Relaxed crystal structures

Ta3Al3C (Fd-3m), relaxed in r2SCAN:
{"group": "Fd-3m", "origin": 2, "cell": {"a": 11.737}, "sites": [["Ta", "48f", 0.4351, 0.125, 0.125], ["Al", "16c", 0, 0, 0], ["Al", "32e", 0.2123, 0.2123, 0.2123], ["C", "16d", 0.5, 0.5, 0.5]]}

Ta3Al2C2 (R-3m), relaxed in r2SCAN:
{"group": "R-3m", "cell": {"a": 3.083, "c": 35.755}, "sites": [["Ta", "3a", 0, 0, 0], ["Ta", "6c", 0, 0, 0.4048], ["Al", "6c", 0, 0, 0.1346], ["C", "6c", 0, 0, 0.2963]]}

TaOsAlGe (P4/nmm), relaxed in r2SCAN:
{"group": "P4/nmm", "origin": 2, "cell": {"a": 3.17, "c": 11.928}, "sites": [["Al", "2c", 0.25, 0.25, 0.0633], ["Os", "2c", 0.25, 0.25, 0.8309], ["Ta", "2c", 0.25, 0.25, 0.3137], ["Ge", "2c", 0.25, 0.25, 0.562]]}

TaIrAuAl (P4/nmm), relaxed in r2SCAN:
{"group": "P4/nmm", "origin": 2, "cell": {"a": 3.224, "c": 12.247}, "sites": [["Ta", "2c", 0.25, 0.25, 0.0718], ["Ir", "2c", 0.25, 0.25, 0.8075], ["Al", "2c", 0.25, 0.25, 0.3146], ["Au", "2c", 0.25, 0.25, 0.5743]]}

Ta2Ag2Al2C (R-3m), relaxed in r2SCAN:
{"group": "R-3m", "cell": {"a": 3.034, "c": 41.183}, "sites": [["C", "3a", 0, 0, 0], ["Ta", "6c", 0, 0, 0.3026], ["Al", "6c", 0, 0, 0.4189], ["Ag", "6c", 0, 0, 0.138]]}

Ta2Ag2Al2C (P-3m1), relaxed in r2SCAN:
{"group": "P-3m1", "cell": {"a": 3.042, "c": 13.515}, "sites": [["C", "1a", 0, 0, 0], ["Ta", "2d", "1/3", "2/3", 0.0936], ["Al", "2d", "1/3", "2/3", 0.7407], ["Ag", "2d", "1/3", "2/3", 0.4134]]}

Ta2Ag2Al2C (R-3m), relaxed in r2SCAN:
{"group": "R-3m", "cell": {"a": 3.04, "c": 40.592}, "sites": [["C", "3a", 0, 0, 0], ["Ta", "6c", 0, 0, 0.3021], ["Al", "6c", 0, 0, 0.4198], ["Ag", "6c", 0, 0, 0.1955]]}

Ta4Ag3Al4C2 (P-3m1), relaxed in r2SCAN:
{"group": "P-3m1", "cell": {"a": 3.044, "c": 24.745}, "sites": [["Ag", "1a", 0, 0, 0], ["Al", "2d", "1/3", "2/3", 0.0863], ["Ta", "2c", 0, 0, 0.1758], ["C", "2d", "1/3", "2/3", 0.7728], ["Ta", "2d", "1/3", "2/3", 0.2785], ["Al", "2c", 0, 0, 0.3685], ["Ag", "2d", "1/3", "2/3", 0.4528]]}

Ta2Au2Al2C (P-3m1), relaxed in r2SCAN:
{"group": "P-3m1", "cell": {"a": 3.066, "c": 13.263}, "sites": [["C", "1a", 0, 0, 0], ["Ta", "2d", "1/3", "2/3", 0.0947], ["Al", "2d", "1/3", "2/3", 0.7372], ["Au", "2d", "1/3", "2/3", 0.4098]]}

Ta4Ag3Al4C2 (Pm), relaxed in r2SCAN:
{"group": "Pm", "cell": {"a": 5.271, "b": 3.041, "c": 24.887, "beta": 93.89}, "sites": [["Al", "1a", 0, 0, 0], ["Al", "1b", 0.4999, 0.5, 0], ["Ta", "1a", 0.6953, 0, 0.0903], ["Ta", "1b", 0.1953, 0.5, 0.0903], ["C", "1a", 0.3785, 0, 0.1417], ["C", "1b", 0.8785, 0.5, 0.1417], ["Ta", "1a", 0.0616, 0, 0.1927], ["Ta", "1b", 0.5616, 0.5, 0.1928], ["Al", "1a", 0.7553, 0, 0.2823], ["Al", "1b", 0.2589, 0.5, 0.2827], ["Ag", "1a", 0.1132, 0, 0.3658], ["Ag", "1b", 0.6218, 0.5, 0.3687], ["Al", "1a", 0.817, 0, 0.4548], ["Ag", "1b", 0.3003, 0.5, 0.4589], ["Al", "1a", 0.1837, 0, 0.5449], ["Ag", "1b", 0.7003, 0.5, 0.5408], ["Ag", "1a", 0.8872, 0, 0.6341], ["Ag", "1b", 0.3787, 0.5, 0.6311], ["Al", "1a", 0.5755, 0, 0.7171], ["Al", "1b", 0.0772, 0.5, 0.7179], ["Ta", "1a", 0.9383, 0, 0.8073], ["Ta", "1b", 0.4387, 0.5, 0.8072], ["C", "1a", 0.2881, 0, 0.8583], ["C", "1b", 0.788, 0.5, 0.8584], ["Ta", "1a", 0.6376, 0, 0.9097], ["Ta", "1b", 0.1377, 0.5, 0.9097]]}

Ta4Ag3Al4C2 (R3m), relaxed in r2SCAN:
{"group": "R3m", "cell": {"a": 3.046, "c": 74.179}, "sites": [["Ag", "3a", 0, 0, 0], ["Al", "3a", 0, 0, 0.6954], ["Al", "3a", 0, 0, 0.6379], ["Ta", "3a", 0, 0, 0.0586], ["Ta", "3a", 0, 0, 0.9414], ["C", "3a", 0, 0, 0.4091], ["C", "3a", 0, 0, 0.2576], ["Ta", "3a", 0, 0, 0.7595], ["Ta", "3a", 0, 0, 0.5739], ["Al", "3a", 0, 0, 0.1228], ["Al", "3a", 0, 0, 0.8771], ["Ag", "3a", 0, 0, 0.8176], ["Ag", "3a", 0, 0, 0.5158]]}
